Relaxed structures from a DFT study of an O vacancy holding one H in amorphous InGaZnO4 of low density (5.53 g/cm³)

They can include metastable forms and reference structures, such as a clean host or a free molecule. Learned potentials proposed many of the starting structures, and made any amorphous part.

A periodic cell (Ga24HIn24O95Zn24, charge +1), relaxed in r2SCAN:
168
Lattice="13.19 0 0 0 13.19 0 0 0 13.19" pbc="T T T"
O 1.686 3.646 0.041
O 5.941 11.115 0.018
In 8.021 4.76 0.149
Zn 8.366 7.672 0.126
O 11.302 11.727 0.309
O 5.566 0.957 0.389
In 11.404 4.746 0.381
Zn 12.854 7.784 0.368
Ga 3.093 7.191 0.482
O 0.302 0.754 0.576
O 9.678 8.944 0.6
Ga 5.701 9.394 0.571
Zn 9.426 12.616 0.612
O 9.967 1.283 0.681
O 4.444 3.855 0.68
O 7.427 3.014 1.242
O 4.559 8.042 1.158
Zn 11.756 1.178 1.515
O 7.639 6.413 1.51
O 0.65 11.194 1.604
O 9.78 4.681 1.715
Zn 1.389 4.413 1.793
O 2.345 6.204 1.818
O 3.31 12.571 1.816
Ga 12.044 11.3 1.952
O 8.763 11.526 2.009
Zn 1.44 12.998 2
O 12.725 4.685 2.058
In 6.451 1.32 2.206
O 13.124 7.837 2.237
O 6.687 9.167 2.22
In 9.193 2.702 2.409
Ga 4.194 3.864 2.486
In 9.043 9.535 2.514
In 5.947 7.087 2.618
O 11.223 2.401 3.031
O 11.593 12.814 2.965
O 2.521 3.566 3.114
Ga 1.379 7.095 3.109
O 11.157 10.161 3.096
O 6.06 12.652 3.141
O 5.147 5.265 3.178
O 8.22 1.134 3.332
O 5.396 2.699 3.398
In 9.12 5.919 3.353
O 9.809 7.844 3.434
Ga 4.268 12.351 3.36
Zn 11.712 8.3 3.488
O 0.867 0.794 3.583
Ga 11.956 4.03 3.583
Ga 6.044 9.907 3.838
In 8.07 12.343 3.764
O 8.342 3.951 4.079
O 4.41 10.684 4.097
Zn 12.237 1.067 4.177
Ga 6.513 4.423 4.214
O 2.248 8.296 4.218
O 7.176 6.314 4.318
O 3.699 0.524 4.441
O 7.72 10.322 4.444
O 10.873 5.191 4.482
O 0.912 5.885 4.521
Zn 11.116 11.56 4.503
O 5.4 8.312 4.578
Zn 1.632 4.086 4.743
Ga 1.999 0.938 4.946
O 13.007 3.262 4.987
Zn 3.617 9.203 5.197
O 12.499 8.045 5.298
In 4.771 2.075 5.352
O 9.398 12.041 5.423
Zn 12.136 6.124 5.612
Zn 1.262 7.542 5.648
Ga 6.507 7.346 5.737
O 5.84 3.765 5.803
O 2.511 2.572 5.894
O 11.658 1.06 6.043
Zn 9.062 3.829 6.02
O 12.121 11.021 5.995
O 1.743 12.915 6.312
O 7.949 8.235 6.472
Ga 12.248 2.767 6.62
In 8.378 10.329 6.575
In 9.811 0.42 6.721
O 8.156 5.348 6.842
O 8.584 2.068 6.853
In 11.875 9.111 6.929
O 4.963 0.829 6.992
O 5.432 6.605 6.99
O 10.766 6.79 7.141
O 3.445 9.614 7.127
O 10.786 3.703 7.206
Zn 6.299 4.895 7.314
O 6.638 11.171 7.29
In 0.132 12.033 7.288
O 13.071 5.292 7.365
Ga 8.915 6.921 7.389
O 1.343 7.583 7.501
Ga 2.02 2.849 7.705
O 10.039 9.633 7.744
In 3.282 12.977 7.734
O 0.281 2.271 7.962
Ga 11.355 5.257 8.047
O 0.289 10.027 8.133
O 2.426 4.517 8.222
Ga 2.042 9.128 8.198
Zn 5.16 10.239 8.213
Zn 6.911 12.756 8.213
O 9.018 12.56 8.318
Ga 1.315 5.981 8.422
H 12.033 13.008 8.365
Zn 5.194 2.046 8.51
Zn 4.942 7.359 8.698
O 3.13 1.763 8.791
O 5.493 3.914 8.841
In 8.3 2.314 8.9
O 1.446 12.615 8.994
O 4.116 11.66 9.051
O 8.897 7.343 9.185
O 6.663 1.086 9.251
O 3.192 6.737 9.404
O 5.841 8.911 9.362
O 8.25 4.255 9.516
Zn 3.869 4.875 9.535
Ga 9.956 8.925 9.48
In 13.179 0.857 9.591
O 11.216 5.286 9.862
O 11.684 8.206 9.851
O 5.922 6.267 10.095
O 1.95 9.177 10.078
O 0.761 6.424 10.205
In 9.946 12.559 10.205
O 9.472 1.422 10.296
Ga 6.602 4.612 10.25
In 12.997 9.873 10.305
O 11.077 10.779 10.299
In 7.242 7.854 10.545
Zn 9.432 5.334 10.639
In 2.708 11.622 10.582
Ga 2.972 1.816 10.676
Ga 12.181 6.614 10.69
Ga 2.26 7.376 10.911
O 8.845 9.39 10.877
O 1.138 1.91 10.98
O 3.691 3.476 11
O 11.748 0.482 11.081
O 3.486 0.269 11.445
O 0.722 11.48 11.437
O 6.648 3.956 11.919
O 8.34 6.391 11.859
In 10.377 2.124 11.964
O 8.976 11.886 12.012
Zn 7.516 10.639 12.092
O 9.779 4.107 12.239
O 3.23 6.126 12.159
In 10.479 10.105 12.289
O 12.558 9.344 12.43
Zn 12.692 12.628 12.431
O 12.045 6.401 12.509
O 6.861 8.75 12.496
O 3.235 10.84 12.476
Ga 3.261 4.325 12.564
Ga 0.605 2.287 12.708
O 1.812 8.165 12.721
Zn 5.825 2.679 12.946
O 12.107 2.91 12.862
In 1.351 10.227 13.106
In 4.374 12.513 13.175

A periodic cell (Ga24HIn24O95Zn24, charge +1), relaxed in HSE06:
168
Lattice="13.19 0 0 0 13.19 0 0 0 13.19" pbc="T T T"
O 1.685 3.645 0.047
O 5.932 11.097 0.003
Zn 8.383 7.668 0.105
In 8.01 4.759 0.15
O 11.312 11.717 0.306
O 5.608 0.936 0.384
In 11.397 4.747 0.387
Zn 12.841 7.79 0.372
Ga 3.102 7.199 0.482
O 0.287 0.771 0.57
O 9.679 8.962 0.577
Ga 5.725 9.38 0.562
Zn 9.435 12.599 0.61
O 9.977 1.274 0.684
O 4.43 3.823 0.677
O 4.587 8.027 1.142
O 7.437 3.017 1.249
Zn 11.748 1.156 1.533
O 7.649 6.41 1.497
O 0.66 11.198 1.577
O 9.784 4.677 1.726
Zn 1.394 4.442 1.787
O 2.338 6.24 1.822
O 3.327 12.59 1.809
Ga 12.061 11.298 1.945
O 12.721 4.669 2.046
O 8.776 11.525 2.033
Zn 1.447 13.005 1.991
In 6.46 1.322 2.204
O 13.114 7.841 2.244
O 6.702 9.158 2.213
In 9.191 2.708 2.418
Ga 4.202 3.854 2.482
In 9.063 9.539 2.487
In 5.966 7.077 2.599
O 11.219 2.41 3.031
O 11.622 12.811 2.963
O 2.528 3.6 3.112
O 5.18 5.25 3.138
Ga 1.374 7.118 3.117
O 11.168 10.17 3.093
O 6.065 12.671 3.15
O 8.23 1.121 3.306
In 9.122 5.919 3.344
O 5.386 2.679 3.389
O 9.798 7.848 3.403
Ga 4.277 12.354 3.353
Zn 11.706 8.304 3.495
O 0.882 0.785 3.595
Ga 11.949 4.043 3.576
Ga 6.043 9.888 3.822
In 8.06 12.342 3.767
O 8.341 3.948 4.085
O 4.418 10.68 4.069
Zn 12.251 1.09 4.173
Ga 6.518 4.422 4.205
O 2.213 8.316 4.244
O 7.177 6.309 4.304
O 3.701 0.513 4.444
O 10.873 5.215 4.452
O 0.9 5.898 4.51
O 7.696 10.334 4.451
Zn 11.109 11.575 4.492
O 5.396 8.299 4.554
Zn 1.619 4.095 4.734
Ga 2.008 0.922 4.958
O 12.993 3.274 4.985
Zn 3.606 9.218 5.187
In 4.755 2.076 5.337
O 12.462 8.06 5.331
O 9.385 12.037 5.425
Zn 12.066 6.146 5.649
Ga 6.491 7.333 5.719
Zn 1.227 7.516 5.658
O 5.811 3.766 5.775
O 2.501 2.567 5.892
O 11.646 1.07 6.033
O 12.133 11.084 5.996
Zn 9.027 3.807 6.052
O 1.759 12.914 6.332
O 7.941 8.21 6.449
In 8.36 10.286 6.548
Ga 12.243 2.765 6.615
In 9.822 0.408 6.713
O 8.109 5.325 6.847
O 8.598 2.043 6.891
In 11.88 9.202 6.905
O 4.932 0.856 6.979
O 5.416 6.617 6.98
O 10.719 6.731 7.149
O 3.443 9.618 7.13
O 10.787 3.693 7.211
Zn 6.243 4.891 7.299
O 6.684 11.149 7.347
In 0.154 12.052 7.307
O 13.051 5.311 7.385
Ga 8.883 6.888 7.38
O 1.374 7.573 7.506
Ga 2.02 2.848 7.7
O 10.037 9.625 7.725
In 3.29 12.994 7.747
O 0.279 2.278 7.957
Ga 11.342 5.236 8.07
O 0.292 10.04 8.123
O 2.404 4.516 8.222
Ga 2.044 9.125 8.196
Zn 5.158 10.243 8.239
Zn 6.989 12.728 8.264
H 12.053 13.024 8.35
Ga 1.3 5.981 8.431
O 9.072 12.618 8.356
Zn 5.208 2.036 8.507
Zn 4.945 7.349 8.711
O 3.126 1.772 8.796
O 5.484 3.909 8.847
In 8.319 2.272 8.933
O 1.45 12.643 9.007
O 4.09 11.663 9.053
O 8.868 7.348 9.16
O 6.667 1.075 9.254
O 3.197 6.724 9.428
O 5.836 8.904 9.38
O 8.25 4.208 9.531
Zn 3.848 4.857 9.536
Ga 9.95 8.887 9.454
In 0 0.881 9.588
O 11.207 5.291 9.879
O 11.677 8.209 9.87
O 5.955 6.258 10.078
O 1.923 9.159 10.069
Ga 6.604 4.598 10.246
O 0.753 6.423 10.213
In 9.98 12.569 10.235
In 13.001 9.868 10.303
O 11.11 10.805 10.314
O 9.44 1.405 10.372
In 7.248 7.847 10.539
In 2.706 11.667 10.593
Ga 2.97 1.822 10.678
Zn 9.425 5.287 10.659
Ga 12.176 6.614 10.701
Ga 2.254 7.374 10.913
O 8.873 9.379 10.86
O 1.144 1.905 10.989
O 3.681 3.477 11.009
O 11.764 0.501 11.062
O 3.507 0.287 11.45
O 0.727 11.474 11.429
O 6.64 3.965 11.924
O 8.343 6.381 11.852
In 10.377 2.13 11.991
O 8.988 11.867 12.011
Zn 7.518 10.634 12.075
O 3.217 6.12 12.176
O 9.765 4.098 12.272
In 10.493 10.101 12.267
O 12.572 9.344 12.426
Zn 12.692 12.63 12.417
O 12.033 6.4 12.519
O 6.878 8.75 12.479
O 3.225 10.877 12.467
Ga 3.255 4.322 12.57
Ga 0.595 2.301 12.707
O 1.839 8.183 12.717
O 12.108 2.948 12.81
Zn 5.83 2.673 12.95
In 1.359 10.231 13.085
In 4.391 12.515 13.176

A periodic cell (Ga24HIn24O95Zn24, net moment 1 μB), relaxed in r2SCAN:
168
Lattice="13.19 0 0 0 13.19 0 0 0 13.19" pbc="T T T"
O 1.613 3.675 0.015
O 5.926 11.072 0.023
In 7.991 4.755 0.144
Zn 8.363 7.646 0.127
O 5.639 0.904 0.319
O 11.351 11.746 0.316
In 11.391 4.767 0.396
Zn 12.918 7.772 0.358
Ga 3.083 7.175 0.493
O 0.303 0.736 0.561
O 9.681 8.907 0.617
Ga 5.678 9.36 0.586
O 4.391 3.73 0.659
Zn 9.453 12.594 0.681
O 9.907 1.264 0.857
O 4.542 8.022 1.199
O 7.435 3.015 1.256
Zn 11.769 1.217 1.51
O 7.642 6.396 1.524
O 0.704 11.194 1.603
O 9.777 4.677 1.743
Zn 1.395 4.457 1.778
O 3.327 12.659 1.764
O 2.348 6.234 1.861
O 12.737 4.749 2.038
Ga 12.096 11.317 1.954
Zn 1.445 13.025 1.979
O 8.771 11.527 2.083
In 6.468 1.312 2.164
O 13.126 7.843 2.239
O 6.704 9.133 2.217
In 9.186 2.709 2.482
Ga 4.194 3.783 2.472
In 9.054 9.542 2.521
In 5.937 7.051 2.616
O 11.62 12.814 2.986
O 11.24 2.433 3.051
O 2.506 3.587 3.09
O 5.194 5.179 3.121
Ga 1.395 7.159 3.14
O 11.183 10.181 3.096
O 6.056 12.666 3.113
Ga 4.264 12.364 3.299
O 8.173 1.167 3.422
O 5.326 2.58 3.392
In 9.124 5.936 3.368
Ga 11.96 4.079 3.543
O 9.791 7.876 3.483
Zn 11.712 8.311 3.475
O 0.896 0.825 3.572
Ga 6.033 9.874 3.807
In 8.041 12.362 3.802
O 4.409 10.677 3.978
O 8.357 3.981 4.133
Zn 12.264 1.079 4.156
Ga 6.521 4.407 4.235
O 2.209 8.424 4.206
O 7.141 6.312 4.329
O 10.94 5.313 4.411
O 3.662 0.366 4.55
O 7.678 10.336 4.455
Zn 11.14 11.579 4.521
O 0.991 5.968 4.571
O 5.355 8.307 4.574
Zn 1.688 4.141 4.738
O 13.044 3.375 4.938
Ga 1.969 0.921 4.992
Zn 3.595 9.295 5.159
O 12.515 8.115 5.288
In 4.779 1.969 5.372
Zn 12.256 6.161 5.529
O 9.37 12.047 5.458
Ga 6.431 7.315 5.746
Zn 1.259 7.689 5.702
O 2.558 2.57 5.844
O 5.818 3.701 5.785
O 11.599 1.167 5.979
O 12.06 11.07 6.072
Zn 8.988 3.871 6.162
O 1.632 12.979 6.392
Ga 12.2 2.862 6.506
O 7.83 8.248 6.508
In 8.325 10.319 6.536
In 9.761 0.51 6.647
O 8.557 2.139 6.929
O 8.047 5.398 6.888
O 5.318 6.551 6.948
In 11.694 9.097 6.895
O 4.925 0.648 6.99
O 3.458 10.066 6.995
O 10.833 3.924 7.086
O 10.68 6.947 7.109
Zn 6.198 4.839 7.323
O 13.106 5.693 7.359
Ga 8.833 6.958 7.415
O 6.665 11.158 7.358
In 0.093 11.994 7.446
In 3.413 12.348 7.356
O 1.833 7.767 7.47
Ga 2.026 2.825 7.649
O 0.237 2.456 7.831
O 9.918 9.72 7.796
Ga 11.396 5.446 7.994
O 2.383 4.535 8.127
Ga 1.994 9.496 8.197
O 0.036 9.826 8.16
Zn 5.284 10.141 8.31
Zn 6.34 12.71 8.343
Ga 1.465 6.163 8.385
O 9.215 13.077 8.51
Zn 4.971 1.921 8.562
O 1.873 11.502 8.624
H 12.471 13.076 8.637
Zn 4.891 7.214 8.707
O 2.984 1.675 8.765
O 5.405 3.809 8.818
In 8.303 1.961 9.036
O 4.523 11.796 9.103
O 8.865 7.353 9.204
O 6.467 1.068 9.34
O 8.273 4.003 9.542
Zn 3.776 4.718 9.518
O 3.196 6.597 9.491
O 5.692 8.776 9.468
Ga 9.881 8.965 9.524
In 12.486 1.672 9.626
O 11.195 5.321 9.806
O 6.052 6.145 9.94
O 11.561 8.229 9.993
O 1.993 9.174 10.095
Ga 6.609 4.447 10.174
O 0.733 6.535 10.153
In 12.957 9.867 10.312
O 11.006 10.784 10.363
In 9.855 12.578 10.409
In 2.851 11.538 10.51
Ga 2.778 1.744 10.614
Zn 9.392 5.236 10.582
In 7.213 7.767 10.569
Ga 12.158 6.62 10.689
O 8.913 1.243 10.88
Ga 2.248 7.402 10.913
O 8.713 9.402 10.877
O 0.949 1.878 10.959
O 3.565 3.383 10.991
O 11.538 0.539 11.215
O 3.363 0.236 11.429
O 0.75 11.5 11.356
O 6.551 4.014 11.929
O 8.367 6.362 11.855
In 10.213 2.111 12.137
Zn 7.484 10.549 12.101
O 3.215 6.093 12.194
O 8.969 11.753 12.176
O 9.776 4.135 12.259
In 10.494 10.094 12.343
Zn 12.717 12.652 12.328
O 3.274 10.81 12.444
O 12.1 6.379 12.51
O 6.805 8.648 12.524
O 12.587 9.362 12.458
Ga 3.23 4.279 12.551
Ga 0.545 2.292 12.723
O 1.82 8.171 12.735
Zn 5.82 2.628 12.874
O 12.028 2.85 13.012
In 1.358 10.267 13.051
In 4.378 12.511 13.123

A periodic cell (Ga24HIn24O95Zn24, net moment 1 μB), relaxed in HSE06:
168
Lattice="13.19 0 0 0 13.19 0 0 0 13.19" pbc="T T T"
O 1.616 3.658 0.018
In 7.986 4.735 0.151
Zn 8.404 7.621 0.155
O 5.65 0.889 0.325
O 11.348 11.728 0.322
In 11.384 4.751 0.396
Zn 12.874 7.776 0.352
Ga 3.088 7.181 0.484
O 0.294 0.742 0.563
O 9.71 8.911 0.612
Ga 5.711 9.333 0.591
O 4.382 3.722 0.663
Zn 9.455 12.572 0.678
O 9.906 1.249 0.857
O 4.569 7.995 1.184
O 7.437 3.009 1.265
Zn 11.759 1.204 1.518
O 7.646 6.373 1.532
O 0.708 11.188 1.578
O 9.779 4.67 1.749
O 3.336 12.665 1.747
Zn 1.392 4.466 1.765
O 2.319 6.256 1.839
O 12.728 4.727 2.027
Ga 12.108 11.312 1.952
Zn 1.449 13.025 1.972
O 8.767 11.516 2.096
In 6.466 1.319 2.167
O 13.082 7.826 2.231
O 6.719 9.117 2.227
In 9.182 2.709 2.485
Ga 4.199 3.776 2.476
In 9.074 9.544 2.5
In 5.947 7.038 2.616
O 11.23 2.439 3.048
O 11.653 12.812 2.983
O 2.51 3.621 3.087
O 5.215 5.166 3.11
Ga 1.353 7.149 3.122
O 11.186 10.189 3.097
O 6.06 12.685 3.121
Ga 4.272 12.375 3.279
O 8.177 1.158 3.398
O 5.302 2.555 3.39
In 9.116 5.931 3.362
Ga 11.949 4.087 3.539
O 9.766 7.876 3.46
Zn 11.694 8.314 3.484
O 0.914 0.82 3.582
Ga 6.03 9.861 3.802
In 8.036 12.366 3.798
O 4.412 10.677 3.921
Zn 12.281 1.104 4.148
O 8.346 3.986 4.13
Ga 6.522 4.419 4.25
O 2.163 8.408 4.178
O 7.131 6.317 4.338
O 10.93 5.324 4.392
O 3.665 0.357 4.543
O 7.641 10.369 4.48
Zn 11.15 11.593 4.516
O 0.954 5.967 4.558
O 5.34 8.307 4.562
Zn 1.668 4.142 4.728
O 13.027 3.372 4.932
Ga 1.979 0.909 5.002
Zn 3.531 9.339 5.085
O 12.489 8.126 5.303
In 4.763 1.961 5.367
O 9.367 12.055 5.451
Zn 12.204 6.179 5.557
Ga 6.415 7.336 5.744
Zn 1.25 7.665 5.691
O 2.56 2.566 5.845
O 5.796 3.693 5.777
O 11.604 1.17 5.971
O 12.067 11.112 6.08
Zn 8.976 3.856 6.18
O 1.642 12.991 6.408
Ga 12.2 2.86 6.508
O 7.832 8.25 6.495
In 8.349 10.307 6.514
In 9.786 0.502 6.644
O 8.57 2.112 6.929
O 8.034 5.387 6.893
In 11.713 9.151 6.884
O 3.235 10.118 6.868
O 4.894 0.621 6.977
O 5.334 6.59 6.978
O 10.832 3.914 7.086
O 10.667 6.918 7.108
Zn 6.173 4.852 7.313
In 3.408 12.252 7.319
O 13.085 5.677 7.367
Ga 8.826 6.948 7.401
O 6.769 11.165 7.448
O 1.779 7.76 7.473
In 0.107 12.027 7.453
Ga 2.02 2.835 7.646
O 0.236 2.459 7.83
O 9.93 9.706 7.779
Ga 11.381 5.432 8.004
O 2.365 4.546 8.125
Ga 1.953 9.502 8.168
O 0.021 9.87 8.162
Zn 6.321 12.809 8.213
Ga 1.441 6.163 8.386
O 9.301 13.118 8.522
Zn 4.952 1.942 8.563
Zn 5.578 10.245 8.641
H 12.448 13.091 8.626
O 1.862 11.542 8.654
O 2.988 1.727 8.778
O 5.39 3.833 8.82
Zn 4.922 7.217 8.758
In 8.34 1.948 9.039
O 4.52 11.788 9.084
O 8.857 7.367 9.181
O 6.483 1.112 9.285
Zn 3.75 4.721 9.522
O 3.201 6.611 9.498
Ga 9.892 8.942 9.509
In 12.495 1.678 9.632
O 8.272 3.974 9.552
O 5.722 8.741 9.608
O 11.192 5.322 9.814
O 6.094 6.133 9.961
O 11.573 8.228 9.992
O 1.951 9.169 10.067
Ga 6.608 4.424 10.173
O 0.733 6.518 10.16
In 12.959 9.873 10.308
O 11.022 10.792 10.367
In 9.883 12.58 10.413
In 2.826 11.586 10.503
Ga 2.775 1.762 10.62
Zn 9.407 5.165 10.609
In 7.272 7.715 10.618
Ga 12.158 6.617 10.691
O 8.926 1.228 10.884
Ga 2.239 7.415 10.9
O 8.754 9.379 10.884
O 0.95 1.876 10.965
O 3.561 3.392 11.004
O 11.547 0.546 11.213
O 3.385 0.255 11.416
O 0.739 11.497 11.363
O 6.567 3.995 11.929
O 8.412 6.335 11.881
In 10.211 2.087 12.149
Zn 7.499 10.532 12.103
O 3.205 6.089 12.2
O 8.979 11.741 12.164
O 9.765 4.096 12.288
In 10.502 10.088 12.325
Zn 12.71 12.65 12.335
O 12.592 9.359 12.447
O 3.257 10.848 12.41
O 12.078 6.364 12.509
Ga 3.222 4.284 12.56
O 6.862 8.634 12.552
Ga 0.535 2.292 12.724
O 1.851 8.192 12.716
Zn 5.807 2.625 12.883
O 12.023 2.854 12.991
In 1.363 10.266 13.029
In 4.388 12.506 13.113
O 5.908 11.038 13.189

A periodic cell (Ga24HIn24O95Zn24, charge -1), relaxed in r2SCAN:
168
Lattice="13.19 0 0 0 13.19 0 0 0 13.19" pbc="T T T"
O 5.948 11.063 0.021
In 8.028 4.74 0.124
Zn 8.373 7.637 0.131
O 5.673 0.894 0.31
In 11.413 4.738 0.368
Zn 12.953 7.746 0.365
O 11.375 11.714 0.355
O 0.335 0.73 0.542
Ga 3.106 7.153 0.493
O 4.401 3.714 0.642
O 9.688 8.898 0.632
Ga 5.695 9.351 0.586
Zn 9.493 12.6 0.692
O 9.949 1.27 0.829
O 7.446 3.013 1.249
O 4.562 8.007 1.199
Zn 11.81 1.241 1.487
O 7.657 6.383 1.52
O 0.737 11.199 1.622
Zn 1.415 4.415 1.727
O 9.788 4.677 1.705
O 2.355 6.21 1.848
O 3.36 12.668 1.76
O 12.766 4.743 2.002
Ga 12.13 11.325 1.994
Zn 1.476 13.043 1.974
O 8.799 11.54 2.097
In 6.494 1.298 2.16
O 13.151 7.845 2.247
O 6.726 9.129 2.213
In 9.219 2.705 2.454
Ga 4.217 3.772 2.459
In 9.084 9.56 2.538
In 5.961 7.047 2.619
O 11.273 2.458 3.021
O 11.654 12.83 3.005
O 2.524 3.59 3.065
O 5.227 5.164 3.109
Ga 1.415 7.134 3.141
O 11.217 10.197 3.146
O 6.089 12.659 3.13
In 9.146 5.937 3.341
Ga 4.292 12.359 3.298
O 8.203 1.168 3.397
O 5.336 2.56 3.379
Ga 12.003 4.101 3.53
O 9.811 7.881 3.476
Zn 11.735 8.313 3.482
O 0.933 0.829 3.575
Ga 6.064 9.877 3.804
In 8.085 12.374 3.827
O 4.427 10.659 3.947
O 8.394 3.978 4.119
Zn 12.299 1.12 4.151
Ga 6.559 4.403 4.227
O 2.251 8.386 4.208
O 10.985 5.367 4.343
O 7.169 6.307 4.324
O 7.71 10.337 4.452
O 3.682 0.346 4.551
O 0.99 5.959 4.569
O 5.392 8.306 4.572
Zn 11.22 11.612 4.573
Zn 1.702 4.13 4.719
O 13.064 3.364 4.914
Ga 1.987 0.891 5.015
Zn 3.619 9.291 5.16
O 12.543 8.159 5.299
In 4.79 1.964 5.364
O 9.406 12.049 5.478
Zn 12.209 6.215 5.557
Ga 6.467 7.314 5.746
Zn 1.277 7.667 5.705
O 2.596 2.57 5.819
O 5.861 3.686 5.772
O 11.612 1.208 5.964
Zn 9.012 3.847 6.177
O 12.116 11.186 6.161
O 1.656 12.983 6.43
Ga 12.232 2.887 6.517
O 7.868 8.246 6.501
In 8.359 10.323 6.546
In 9.854 0.464 6.73
O 8.076 5.394 6.881
O 5.348 6.546 6.939
In 11.762 9.204 6.891
O 4.963 0.647 6.978
O 8.644 2.11 6.962
O 10.871 4.001 6.994
O 3.503 10.065 6.988
O 10.718 6.946 7.09
Zn 6.228 4.834 7.312
O 6.681 11.153 7.333
O 13.138 5.726 7.359
Ga 8.879 6.955 7.403
In 3.437 12.354 7.366
O 1.869 7.785 7.469
Ga 2.048 2.838 7.625
In 0.04 12.195 7.661
O 0.274 2.521 7.821
O 9.952 9.714 7.796
Ga 11.433 5.454 7.997
O 2.435 4.556 8.073
Ga 2.008 9.521 8.195
O 0.067 9.844 8.206
Zn 5.297 10.14 8.288
Zn 6.398 12.708 8.334
Ga 1.502 6.171 8.373
O 9.162 12.97 8.526
Zn 5.007 1.913 8.553
O 1.934 11.478 8.647
O 3.02 1.683 8.732
Zn 4.92 7.209 8.701
O 5.431 3.81 8.807
In 8.379 1.943 9.062
O 4.576 11.804 9.106
H 11.088 2.181 9.21
O 8.908 7.35 9.194
O 6.513 1.079 9.321
In 12.582 1.16 9.389
O 5.725 8.774 9.447
O 8.299 3.992 9.543
Zn 3.791 4.699 9.494
O 3.233 6.586 9.49
Ga 9.921 8.969 9.532
O 11.221 5.323 9.802
O 6.096 6.143 9.927
O 11.588 8.214 10.023
O 2.033 9.159 10.106
Ga 6.634 4.439 10.162
O 0.77 6.523 10.15
In 12.986 9.849 10.33
O 11.01 10.737 10.375
In 9.855 12.539 10.43
In 2.894 11.516 10.516
Ga 2.755 1.72 10.573
Zn 9.423 5.226 10.571
In 7.248 7.764 10.553
Ga 12.196 6.605 10.688
O 8.895 1.189 10.919
O 0.916 1.812 10.864
Ga 2.282 7.396 10.907
O 8.714 9.395 10.864
O 3.554 3.361 10.959
O 11.552 0.456 11.234
O 3.373 0.233 11.421
O 0.778 11.474 11.38
O 6.561 4.019 11.921
O 8.407 6.354 11.856
In 10.287 2.074 12.066
Zn 7.507 10.526 12.105
O 9.805 4.097 12.229
O 3.234 6.074 12.191
O 8.998 11.717 12.21
In 10.526 10.075 12.37
Zn 12.732 12.615 12.352
Ga 3.242 4.252 12.524
O 12.14 6.358 12.508
O 6.815 8.628 12.522
O 12.614 9.345 12.482
O 3.304 10.801 12.458
Ga 0.551 2.25 12.622
O 1.848 8.16 12.743
Zn 5.855 2.625 12.875
O 12.058 2.829 12.985
In 1.384 10.256 13.072
In 4.401 12.512 13.115
O 1.625 3.624 13.154
